Relaxed structures from a DFT study of these cases:
- Au (Fm-3m)
- pseudomorphic Au on Nb(100)

They can include metastable forms and reference structures, such as a clean host or a free molecule. Learned potentials proposed many of the starting structures, and made any amorphous part.

Whole layers (AuNb10), relaxed in r2SCAN+rVV10 with the first 2 atoms held:
11
Lattice="3.2937 0 0 0 3.2937 0 0 0 36.8" pbc="T T F"
Nb 0 0 2
Nb 1.647 1.647 3.647
Nb 0.001 0.001 5.246
Nb 1.65 1.65 6.946
Nb 0.007 0.007 8.584
Nb 1.659 1.659 10.229
Nb 0.017 0.017 11.863
Nb 1.667 1.667 13.561
Nb 0.024 0.024 15.173
Nb 1.675 1.675 16.733
Au 0.028 0.028 18.33

Whole layers (AuNb10), relaxed in PBEsol with the first 2 atoms held:
11
Lattice="3.2714 0 0 0 3.2714 0 0 0 36.5509" pbc="T T F"
Nb 0 0 1.986
Nb 1.636 1.636 3.622
Nb 0 0 5.212
Nb 1.637 1.637 6.899
Nb 0.002 0.002 8.524
Nb 1.639 1.639 10.161
Nb 0.005 0.005 11.782
Nb 1.643 1.643 13.466
Nb 0.009 0.009 15.066
Nb 1.646 1.646 16.627
Au 0.011 0.011 18.21

Whole layers (AuNb10), relaxed in rev-vdW-DF2 with the first 2 atoms held:
11
Lattice="3.2925 0 0 0 3.2925 0 0 0 36.7867" pbc="T T F"
Nb 0 0 1.999
Nb 1.646 1.646 3.646
Nb 0 0 5.249
Nb 1.648 1.648 6.944
Nb 0.005 0.005 8.579
Nb 1.655 1.655 10.229
Nb 0.012 0.012 11.858
Nb 1.661 1.661 13.551
Nb 0.018 0.018 15.166
Nb 1.667 1.667 16.726
Au 0.02 0.02 18.349

Whole layers (AuNb10), relaxed in RPBE with the first 2 atoms held:
11
Lattice="3.3291 0 0 0 3.3291 0 0 0 37.1956" pbc="T T F"
Nb 0 0 2.022
Nb 1.665 1.665 3.686
Nb 0 0 5.304
Nb 1.665 1.665 7.018
Nb 0.002 0.002 8.671
Nb 1.669 1.669 10.338
Nb 0.006 0.006 11.986
Nb 1.673 1.673 13.699
Nb 0.009 0.009 15.331
Nb 1.676 1.676 16.897
Au 0.011 0.011 18.558

Whole layers (Au2Nb10), relaxed in r2SCAN+rVV10 with the first 2 atoms held:
12
Lattice="3.2937 0 0 0 3.2937 0 0 0 36.8" pbc="T T F"
Nb 0 0 2
Nb 1.647 1.647 3.647
Nb 3.292 3.292 5.247
Nb 1.645 1.645 6.945
Nb 0 0 8.586
Nb 1.648 1.648 10.227
Nb 0.003 0.003 11.862
Nb 1.651 1.651 13.567
Nb 0.005 0.005 15.17
Nb 1.655 1.655 16.742
Au 0.009 0.009 18.314
Au 1.656 1.656 19.847

Whole layers (Au2Nb10), relaxed in PBEsol with the first 2 atoms held:
12
Lattice="3.2714 0 0 0 3.2714 0 0 0 36.5509" pbc="T T F"
Nb 0 0 1.986
Nb 1.636 1.636 3.622
Nb 0 0 5.213
Nb 1.636 1.636 6.899
Nb 0 0 8.527
Nb 1.636 1.636 10.16
Nb 0 0 11.784
Nb 1.636 1.636 13.475
Nb 0.002 0.002 15.067
Nb 1.639 1.639 16.64
Au 0.004 0.004 18.205
Au 1.639 1.639 19.729

Whole layers (Au2Nb10), relaxed in rev-vdW-DF2 with the first 2 atoms held:
12
Lattice="3.2925 0 0 0 3.2925 0 0 0 36.7867" pbc="T T F"
Nb 0 0 1.999
Nb 1.646 1.646 3.646
Nb 3.292 3.292 5.25
Nb 1.645 1.645 6.944
Nb 3.29 3.29 8.582
Nb 1.642 1.642 10.228
Nb 3.288 3.288 11.859
Nb 1.641 1.641 13.562
Nb 3.288 3.288 15.166
Nb 1.642 1.642 16.741
Au 3.289 3.289 18.329
Au 1.642 1.642 19.909

Whole layers (Au2Nb10), relaxed in RPBE with the first 2 atoms held:
12
Lattice="3.3291 0 0 0 3.3291 0 0 0 37.1956" pbc="T T F"
Nb 0 0 2.022
Nb 1.665 1.665 3.686
Nb 0.002 0.002 5.304
Nb 1.668 1.668 7.018
Nb 0.004 0.004 8.673
Nb 1.67 1.67 10.335
Nb 0.007 0.007 11.985
Nb 1.674 1.674 13.707
Nb 0.011 0.011 15.328
Nb 1.677 1.677 16.909
Au 0.012 0.012 18.524
Au 1.676 1.676 20.138

Whole layers (Au3Nb10), relaxed in r2SCAN+rVV10 with the first 2 atoms held:
13
Lattice="3.2937 0 0 0 3.2937 0 0 0 36.8" pbc="T T F"
Nb 0 0 2
Nb 1.647 1.647 3.647
Nb 3.292 3.292 5.247
Nb 1.644 1.644 6.944
Nb 3.288 3.288 8.587
Nb 1.638 1.638 10.228
Nb 3.28 3.28 11.863
Nb 1.629 1.629 13.559
Nb 3.271 3.271 15.165
Nb 1.619 1.619 16.75
Au 3.265 3.265 18.302
Au 1.618 1.618 19.935
Au 3.265 3.265 21.478

Whole layers (Au3Nb10), relaxed in PBEsol with the first 2 atoms held:
13
Lattice="3.2714 0 0 0 3.2714 0 0 0 36.5509" pbc="T T F"
Nb 0 0 1.986
Nb 1.636 1.636 3.622
Nb 0.001 0.001 5.212
Nb 1.639 1.639 6.897
Nb 0.008 0.008 8.526
Nb 1.647 1.647 10.161
Nb 0.016 0.016 11.783
Nb 1.656 1.656 13.468
Nb 0.025 0.025 15.063
Nb 1.665 1.665 16.642
Au 0.03 0.03 18.192
Au 1.666 1.666 19.82
Au 0.031 0.031 21.353

Whole layers (Au3Nb10), relaxed in rev-vdW-DF2 with the first 2 atoms held:
13
Lattice="3.2925 0 0 0 3.2925 0 0 0 36.7867" pbc="T T F"
Nb 0 0 1.999
Nb 1.646 1.646 3.646
Nb 0 0 5.249
Nb 1.646 1.646 6.943
Nb 3.291 3.291 8.582
Nb 1.644 1.644 10.228
Nb 3.289 3.289 11.859
Nb 1.641 1.641 13.554
Nb 3.286 3.286 15.161
Nb 1.637 1.637 16.745
Au 3.284 3.284 18.317
Au 1.637 1.637 19.982
Au 3.283 3.283 21.572

Whole layers (Au3Nb10), relaxed in RPBE with the first 2 atoms held:
13
Lattice="3.3291 0 0 0 3.3291 0 0 0 37.1956" pbc="T T F"
Nb 0 0 2.022
Nb 1.665 1.665 3.686
Nb 0.001 0.001 5.304
Nb 1.669 1.669 7.017
Nb 0.008 0.008 8.674
Nb 1.675 1.675 10.336
Nb 0.014 0.014 11.986
Nb 1.681 1.681 13.7
Nb 0.018 0.018 15.324
Nb 1.685 1.685 16.918
Au 0.021 0.021 18.513
Au 1.686 1.686 20.223
Au 0.021 0.021 21.853

Whole layers (AuNb10, net moment 2.4 μB), relaxed in r2SCAN+rVV10 with the first 2 atoms held:
11
Lattice="3.2937 0 0 0 3.2937 0 0 0 36.8" pbc="T T F"
Nb 0 0 2
Nb 1.647 1.647 3.647
Nb 3.292 3.292 5.241
Nb 1.643 1.643 6.953
Nb 3.286 3.286 8.58
Nb 1.637 1.637 10.203
Nb 3.281 3.281 11.902
Nb 1.633 1.633 13.514
Nb 3.279 3.279 15.065
Au 1.632 1.632 16.698
Nb 3.278 3.278 18.265

Whole layers (AuNb10), relaxed in PBEsol with the first 2 atoms held:
11
Lattice="3.2714 0 0 0 3.2714 0 0 0 36.5509" pbc="T T F"
Nb 0 0 1.986
Nb 1.636 1.636 3.622
Nb 3.27 3.27 5.205
Nb 1.633 1.633 6.906
Nb 3.267 3.267 8.521
Nb 1.63 1.63 10.139
Nb 3.266 3.266 11.828
Nb 1.629 1.629 13.404
Nb 3.265 3.265 14.975
Au 1.629 1.629 16.607
Nb 3.265 3.265 18.089

Whole layers (AuNb10), relaxed in rev-vdW-DF2 with the first 2 atoms held:
11
Lattice="3.2925 0 0 0 3.2925 0 0 0 36.7867" pbc="T T F"
Nb 0 0 1.999
Nb 1.646 1.646 3.646
Nb 0 0 5.241
Nb 1.646 1.646 6.952
Nb 3.29 3.29 8.579
Nb 1.643 1.643 10.208
Nb 3.288 3.288 11.907
Nb 1.642 1.642 13.496
Nb 3.287 3.287 15.074
Au 1.641 1.641 16.726
Nb 3.287 3.287 18.245

Whole layers (AuNb10, net moment 1.3 μB), relaxed in RPBE with the first 2 atoms held:
11
Lattice="3.3291 0 0 0 3.3291 0 0 0 37.1956" pbc="T T F"
Nb 0 0 2.022
Nb 1.665 1.665 3.686
Nb 0.001 0.001 5.296
Nb 1.667 1.667 7.026
Nb 0.003 0.003 8.67
Nb 1.667 1.667 10.314
Nb 0.003 0.003 12.03
Nb 1.667 1.667 13.644
Nb 0.002 0.002 15.225
Au 1.667 1.667 16.91
Nb 0.002 0.002 18.474
